Relaxed surfaces of MgPo (Fm-3m)

Miller indices refer to the conventional cell with roughly a = 6.1 Å. A slab's termination, or an adsorbate's site, needn't be the most stable one. Unless it was free, the lattice is the bulk crystal's, which may come from another functional.

A (100) slab (5 Mg and 5 Po atoms), relaxed in r2SCAN:
10
Lattice="4.3376 0 0 0 4.3376 0 0 0 26.5887" pbc="T T F"
Po 2.169 2.169 6.991
Mg 0 0 7.384
Mg 2.169 2.169 10.048
Po 0 0 10.274
Mg 0 0 13.294
Po 2.169 2.169 13.294
Po 0 0 16.315
Mg 2.169 2.169 16.541
Mg 0 0 19.205
Po 2.169 2.169 19.597

A (311) slab (16 Mg and 16 Po atoms), relaxed in r2SCAN with the first 14 atoms held:
32
Lattice="7.513 0 0 2.5043 8.3059 0 0 0 29.1166" pbc="T T F"
Mg 2.504 3.775 11.784
Mg 3.757 7.928 11.784
Po 3.757 1.133 12.709
Po 5.009 5.286 12.709
Mg 6.261 2.643 13.634
Mg 7.513 6.796 13.634
Po 0 0 14.558
Po 1.252 4.153 14.558
Mg 2.504 1.51 15.483
Mg 3.757 5.663 15.483
Po 5.009 3.02 16.408
Po 6.261 7.173 16.408
Mg 6.261 0.378 17.333
Mg 7.513 4.531 17.333
Po 8.013 4.474 6.868
Mg 1.506 2.257 8.376
Mg 2.611 5.683 8.371
Po 4.819 7.658 8.761
Po 4.116 3.302 9.046
Mg 6.5 5.061 9.242
Mg 4.86 0.707 10.124
Po 8.65 6.449 10.803
Po 7.531 2.218 10.887
Po 1.234 1.935 18.23
Po 2.62 6.01 18.314
Mg 3.905 3.446 18.993
Mg 4.77 7.397 19.874
Po 4.649 0.851 20.071
Po 6.451 4.801 20.356
Mg 7.259 1.896 20.741
Mg 8.658 6.776 20.746
Po 3.256 7.985 22.249

A (110) slab (14 Mg and 14 Po atoms), relaxed in r2SCAN:
28
Lattice="6.1343 0 0 0 8.6753 0 0 0 29.5017" pbc="T T F"
Po 3.067 0.03 7.142
Mg 0 0.014 7.687
Po 0 6.303 9.184
Mg 3.067 1.845 9.447
Po 0 2.24 9.401
Mg 3.067 6.807 9.394
Po 3.067 4.331 11.274
Mg 0 8.525 11.251
Mg 0 4.403 11.586
Po 3.067 8.639 11.706
Po 0 6.544 13.649
Po 0 2.181 13.664
Mg 3.067 2.254 13.711
Mg 3.067 6.363 13.675
Mg 0 0.143 15.827
Mg 0 4.252 15.791
Po 3.067 4.326 15.838
Po 3.067 8.638 15.853
Po 0 6.543 17.795
Mg 3.067 2.103 17.916
Po 0 2.175 18.228
Mg 3.067 6.657 18.251
Po 3.067 4.266 20.101
Mg 0 4.661 20.054
Mg 0 8.374 20.108
Po 3.067 0.203 20.318
Mg 3.067 6.493 21.815
Po 0 6.476 22.36

A (210) slab (11 Mg and 11 Po atoms), relaxed in r2SCAN:
22
Lattice="6.1343 0 0 -3.0672 6.8584 0 0 0 28.0368" pbc="T T F"
Po 3.067 0.197 6.981
Mg 0 0.237 7.583
Po 0 2.907 8.462
Mg 3.067 2.552 8.67
Mg 0 5.718 9.626
Po 3.067 5.396 9.868
Mg 0 1.486 11.15
Po 3.067 1.372 11.357
Po 0 4.161 12.577
Mg 3.067 4.086 12.813
Po 0 0 14.018
Mg 3.067 0 14.018
Mg 0 2.772 15.224
Po 3.067 2.698 15.459
Po 0 5.486 16.68
Mg 3.067 5.372 16.887
Po 0 1.463 18.169
Mg 3.067 1.141 18.411
Mg 0 4.306 19.367
Po 3.067 3.951 19.575
Mg 3.067 6.622 20.454
Po 0 6.662 21.056
